Relaxed surfaces of GaIn3N2Ni8 (P21/m)

Miller indices refer to the conventional cell with roughly a = 7.7 Å, b = 7.5 Å, c = 6.2 Å, beta = 108.2°. A slab's termination, or an adsorbate's site, needn't be the most stable one. Unless it was free, the lattice is the bulk crystal's, which may come from another functional.

A (001) slab (4 Ga, 12 In, 8 N and 32 Ni atoms), relaxed in r2SCAN:
56
Lattice="7.4286 0 0 0 7.6942 0 0 0 24.1776" pbc="T T F"
In 1.857 1.907 6.949
In 5.571 1.926 6.906
In 1.857 5.792 6.921
Ga 5.571 5.772 7.207
Ni 3.827 3.944 7.282
Ni 7.316 3.944 7.282
Ni 3.854 7.606 7.32
Ni 7.289 7.606 7.32
N 3.717 0.002 9.15
N 7.426 0.002 9.15
Ni 0.04 1.923 9.143
Ni 3.674 1.923 9.143
N 0.004 3.842 9.11
Ni 1.857 3.821 9.102
N 3.711 3.842 9.11
Ni 3.726 5.767 9.137
Ni 7.417 5.767 9.137
Ni 1.857 0.028 9.152
Ni 5.571 3.845 9.166
Ni 5.571 7.684 9.251
Ga 1.857 1.932 10.922
Ni 0.081 3.76 11.04
Ni 3.633 3.76 11.04
In 1.857 5.772 11.016
Ni 0.064 0.111 11.078
Ni 3.65 0.111 11.078
In 5.571 1.982 11.061
In 5.571 5.696 11.072
In 1.857 0.069 13.105
Ni 3.795 2.004 13.138
Ni 7.348 2.004 13.138
In 1.857 3.782 13.117
Ni 3.779 5.654 13.1
Ni 7.364 5.654 13.1
In 5.571 7.686 13.162
Ga 5.571 3.832 13.255
Ni 1.857 5.775 14.927
Ni 1.857 1.919 15.011
Ni 3.755 3.841 15.035
Ni 7.388 3.841 15.035
Ni 5.571 5.737 15.025
N 0.003 5.762 15.028
N 3.711 5.762 15.028
Ni 0.011 7.691 15.04
Ni 3.703 7.691 15.04
N 3.718 1.923 15.068
Ni 5.571 1.944 15.075
N 7.425 1.923 15.068
Ni 0.112 1.821 16.895
Ni 3.602 1.821 16.895
Ni 0.14 5.853 16.858
Ni 3.575 5.853 16.858
Ga 1.857 7.687 16.97
In 5.571 3.857 17.229
In 1.857 3.839 17.272
In 5.571 7.666 17.256

A (11-1) slab (6 Ga, 18 In, 12 N and 48 Ni atoms), relaxed in r2SCAN with the first 30 atoms held:
84
Lattice="8.2788 0 0 2.9215 9.2565 0 0 0 27.636" pbc="T T F"
N 2.921 0.314 11.602
N 8.522 4.942 11.602
Ni 4.37 1.127 12.58
Ni 1.554 1.09 12.715
Ni 7.195 1.074 12.738
In 2.944 3.411 12.656
In 5.822 3.443 12.698
Ni 8.513 3.457 12.717
In 8.604 8.045 12.663
Ni 5.846 8.096 12.732
Ni 7.21 5.748 12.754
Ni 9.849 5.72 12.763
Ni 4.394 5.887 12.758
Ga 3.171 8.136 12.785
N 8.522 1.962 13.818
N 5.843 6.59 13.818
Ni 0.251 0.466 14.919
In 2.942 0.48 14.938
Ni 1.57 2.849 14.898
Ni 7.21 2.833 14.921
Ga 8.515 5.044 14.851
Ni 5.84 5.083 14.904
Ni 7.292 7.292 14.878
Ni 4.476 7.432 14.882
Ni 10.116 7.459 14.873
In 5.82 0.512 14.98
In 3.081 5.135 14.973
Ni 4.394 2.796 15.056
N 5.843 3.609 16.034
N 3.164 8.237 16.034
N 5.766 1.868 7.43
In 8.258 0.162 7.846
In 5.537 4.988 7.831
In 2.888 0.085 8.147
Ga 8.589 4.881 8.251
Ni 5.593 0.372 8.397
Ni 4.413 2.522 8.406
Ni 1.392 2.627 8.445
Ni 7.01 2.668 8.387
Ni 2.901 4.923 8.439
Ni 7.203 7.019 8.437
Ni 4.241 7.177 8.425
Ni 9.911 7.159 8.444
N 2.901 3.304 9.287
N 8.517 7.975 9.331
Ni 4.392 4.002 10.448
Ni 2.958 1.805 10.453
Ga 5.609 1.772 10.474
In 8.459 1.752 10.501
Ni 1.554 4.123 10.491
Ni 7.199 4.127 10.522
In 2.933 6.437 10.545
In 5.82 6.398 10.515
Ni 8.531 6.449 10.506
Ni 7.208 8.807 10.499
Ni 9.858 8.82 10.486
Ni 4.405 8.731 10.699
Ni 7.296 4.459 16.93
In 8.585 2.169 17.124
Ni 3.169 6.731 17.136
In 8.762 6.686 17.107
In 5.875 6.788 17.112
Ni 4.496 9.05 17.097
Ni 10.092 9.006 17.133
Ni 5.822 2.115 17.164
Ni 1.834 4.398 17.178
Ni 4.512 4.38 17.159
Ni 7.348 9.097 17.156
Ga 3.169 2.114 17.252
N 5.846 0.567 18.315
N 3.233 5.206 18.333
Ni 1.796 1.348 19.164
Ni 7.289 1.331 19.172
Ni 4.421 1.358 19.17
Ni 3.115 3.571 19.183
Ni 4.573 6.138 19.206
Ni 7.191 6.008 19.348
Ni 2 6.215 19.302
Ni 8.852 8.191 19.293
Ga 3.233 8.477 19.299
In 5.767 3.695 19.652
In 8.818 3.613 19.8
In 6.033 8.421 19.774
N 8.711 6.554 20.02
